Relaxed structures: Pnma MoO3(100) on P-3m1 CaZn2P2(10-11)

4 cells of MoO3(100) on 2 of CaZn2P2(10-11), with [001] along [1-210]; the film is strained by +3.4% and +2.6% in the plane and −3.2% along its normal. The learned potential PET-MAD placed the film on the substrate, for up to three pairs of terminations. DFT then relaxed up to 6 Å on each side of the interface, with the rest of the substrate held and the rest of the film rigid, and the same atoms of each slab alone.

The strained slab of Pnma MoO3(100) alone (24 Mo and 72 O atoms), relaxed in r2SCAN+rVV10:
96
Lattice="4.0037 0 0 0 15.2485 0 0 0 33.6" pbc="T T F"
O 3.074 3.699 7.234
O 2.942 7.523 7.276
O 2.93 11.323 7.283
O 2.942 15.122 7.275
Mo 3.305 3.699 8.884
Mo 2.711 7.507 8.926
Mo 2.7 11.323 8.934
Mo 2.711 15.139 8.925
O 1.034 3.699 9.059
O 0.984 7.506 9.095
O 0.973 11.322 9.1
O 0.984 15.14 9.095
O 3.031 1.798 9.383
O 3.031 5.599 9.384
O 3.002 9.416 9.411
O 3.002 13.23 9.41
O 3.109 3.698 11.178
O 3.095 7.508 11.174
O 3.099 11.323 11.179
O 3.095 15.137 11.174
O 1.109 1.793 11.471
O 1.109 5.604 11.471
O 1.116 9.414 11.481
O 1.116 13.231 11.481
Mo 3.389 1.794 11.652
Mo 3.389 5.602 11.652
Mo 3.399 9.415 11.652
Mo 3.399 13.23 11.652
O 3.166 1.793 13.309
O 3.166 5.605 13.309
O 3.166 9.417 13.309
O 3.166 13.229 13.309
O 1.165 3.698 13.853
O 1.165 7.51 13.853
O 1.165 11.322 13.853
O 1.165 15.134 13.853
Mo 1.387 3.7 15.514
Mo 1.387 7.512 15.514
Mo 1.387 11.324 15.514
Mo 1.387 15.136 15.514
O 3.108 3.753 15.692
O 3.108 7.565 15.692
O 3.108 11.377 15.692
O 3.108 15.189 15.692
O 1.086 1.817 15.989
O 1.086 5.629 15.989
O 1.086 9.441 15.989
O 1.086 13.254 15.989
O 1.02 3.703 17.763
O 1.02 7.515 17.763
O 1.02 11.327 17.763
O 1.02 15.14 17.763
O 2.997 1.772 18.067
O 2.997 5.584 18.067
O 2.997 9.396 18.067
O 2.997 13.208 18.067
Mo 0.716 1.805 18.239
Mo 0.716 5.618 18.239
Mo 0.716 9.43 18.239
Mo 0.716 13.242 18.239
O 0.936 1.808 19.901
O 0.936 5.62 19.901
O 0.936 9.432 19.901
O 0.936 13.245 19.901
O 2.939 3.709 20.449
O 2.939 7.521 20.449
O 2.939 11.333 20.449
O 2.939 15.146 20.449
Mo 2.716 3.711 22.108
Mo 2.716 7.523 22.108
Mo 2.716 11.335 22.108
Mo 2.716 15.148 22.108
O 0.995 3.709 22.288
O 0.995 7.521 22.288
O 0.995 11.333 22.288
O 0.995 15.145 22.288
O 3.014 1.802 22.583
O 3.014 5.614 22.583
O 3.014 9.427 22.583
O 3.014 13.239 22.583
O 3.096 3.708 24.357
O 3.096 7.52 24.357
O 3.096 11.332 24.357
O 3.096 15.144 24.357
O 1.122 1.8 24.678
O 1.122 5.612 24.678
O 1.122 9.425 24.678
O 1.122 13.237 24.678
Mo 3.398 1.797 24.842
Mo 3.398 5.609 24.842
Mo 3.398 9.421 24.842
Mo 3.398 13.233 24.842
O 3.161 1.804 26.492
O 3.161 5.616 26.492
O 3.161 9.428 26.492
O 3.161 13.24 26.492
